Relaxed point defects in Fe3Pd5 (Cmmm)

Each is one defect in a periodic cell, named by the atoms that it adds and removes. Nearby atoms may have rearranged, and its site needn't be the most stable one. Unless it was free, the lattice is the bulk crystal's, which may come from another functional.

One Fe vacancy (Fe23Pd40, net moment 90.1 μB), relaxed in r2SCAN:
63
Lattice="7.5939 0 7.6319 -7.5939 -7.7696 0 -15.1879 -15.5391 -15.2637" pbc="T T T"
Pd -17.187 -19.423 -13.352
Pd -13.461 -15.539 -13.381
Pd -17.077 -17.475 -11.45
Pd -13.298 -17.475 -11.45
Fe -15.188 -15.539 -11.41
Fe -11.391 -11.654 -11.448
Fe -15.188 -21.336 -9.544
Fe -15.188 -17.502 -9.527
Fe -11.379 -17.449 -9.546
Pd -13.377 -15.539 -9.529
Fe -11.379 -13.63 -9.546
Pd -9.593 -11.655 -9.543
Pd -13.312 -21.371 -7.632
Pd -13.272 -17.482 -7.632
Pd -11.356 -15.539 -7.632
Pd -13.272 -13.596 -7.632
Pd -9.47 -13.602 -7.632
Fe -11.391 -11.654 -7.632
Pd -7.594 -11.653 -7.632
Fe -7.594 -7.77 -7.632
Pd -13.189 -19.425 -5.72
Fe -11.379 -17.449 -5.717
Pd -9.321 -15.539 -5.749
Fe -11.379 -13.63 -5.717
Fe -7.594 -13.566 -5.72
Pd -9.593 -11.655 -5.72
Fe -7.594 -9.733 -5.737
Pd -5.783 -7.77 -5.735
Fe -7.594 -7.77 -3.853
Pd -9.483 -13.604 -3.819
Pd -5.704 -13.604 -3.819
Pd -7.594 -11.654 -3.816
Pd -9.483 -9.705 -3.813
Pd -5.704 -9.705 -3.813
Pd -3.797 -7.77 -3.816
Fe -3.797 -3.885 -3.816
Pd -9.405 -15.539 -1.897
Fe -7.594 -13.576 -1.895
Pd -5.595 -11.654 -1.911
Fe -7.594 -9.743 -1.912
Fe -3.809 -9.679 -1.915
Pd -5.867 -7.77 -1.883
Fe -3.809 -5.86 -1.915
Pd -1.999 -3.884 -1.911
Pd -5.718 -9.707 0
Pd -1.916 -9.712 0
Pd -3.831 -7.77 0
Pd -1.916 -5.827 0
Fe -3.797 -3.885 0
Pd 0 -3.886 0
Pd -1.876 -1.938 0
Pd -5.595 -11.654 1.911
Fe -3.809 -9.679 1.915
Pd -1.811 -7.77 1.897
Fe -3.809 -5.86 1.915
Fe 0 -5.806 1.895
Fe 0 -1.973 1.912
Pd -1.889 -5.834 3.819
Pd 1.889 -5.834 3.819
Pd 0 -3.885 3.816
Pd 3.797 0 3.816
Pd -1.727 -7.77 5.749
Pd 1.999 -3.885 5.72

One Pd vacancy (Fe24Pd39, net moment 92.9 μB), relaxed in r2SCAN:
63
Lattice="7.5939 0 7.6319 -7.5939 -7.7696 0 -15.1879 -15.5391 -15.2637" pbc="T T T"
Pd -17.187 -19.431 -13.359
Pd -13.318 -15.539 -13.367
Pd -17.081 -17.478 -11.455
Pd -13.294 -17.478 -11.44
Fe -15.188 -15.539 -11.448
Pd -11.391 -15.539 -11.427
Fe -11.391 -11.654 -11.448
Fe -15.166 -21.345 -9.528
Fe -15.21 -17.502 -9.528
Fe -11.391 -17.451 -9.529
Pd -13.411 -15.539 -9.529
Fe -11.391 -13.627 -9.529
Pd -9.593 -11.647 -9.537
Fe -11.391 -19.391 -7.632
Pd -13.303 -17.478 -7.632
Pd -11.391 -15.539 -7.632
Pd -9.478 -13.6 -7.632
Fe -11.391 -11.687 -7.632
Pd -7.594 -11.654 -7.632
Pd -13.189 -19.431 -5.727
Fe -11.391 -17.451 -5.735
Pd -9.371 -15.539 -5.735
Fe -11.391 -13.627 -5.735
Fe -7.572 -13.576 -5.736
Pd -9.593 -11.647 -5.727
Fe -7.616 -9.733 -5.736
Pd -5.817 -7.77 -5.735
Pd -11.391 -15.539 -3.836
Pd -9.487 -13.601 -3.824
Pd -5.7 -13.601 -3.808
Pd -7.594 -11.654 -3.816
Pd -9.487 -9.708 -3.808
Pd -5.7 -9.708 -3.824
Fe -7.594 -7.77 -3.816
Fe -3.797 -3.885 -3.816
Pd -9.464 -15.539 -1.896
Fe -7.616 -13.576 -1.896
Pd -5.595 -11.647 -1.905
Fe -7.572 -9.733 -1.896
Fe -3.797 -9.675 -1.922
Pd -5.724 -7.77 -1.896
Fe -3.797 -5.864 -1.922
Pd -1.999 -3.892 -1.905
Pd -5.709 -13.6 0
Pd -5.612 -9.692 0
Pd -1.982 -9.692 0
Fe -7.539 -7.77 0
Fe -0.055 -7.77 0
Pd -5.612 -5.847 0
Pd -1.982 -5.847 0
Pd 0 -3.885 0
Pd -1.884 -1.939 0
Pd -5.595 -11.647 1.905
Fe -3.797 -9.675 1.922
Pd -1.87 -7.77 1.896
Fe -3.797 -5.864 1.922
Fe -0.022 -5.806 1.896
Fe 0.022 -1.963 1.896
Pd -1.894 -5.831 3.824
Pd 1.894 -5.831 3.808
Pd 0 -3.885 3.816
Pd -1.777 -7.77 5.735
Pd 1.999 -3.892 5.727
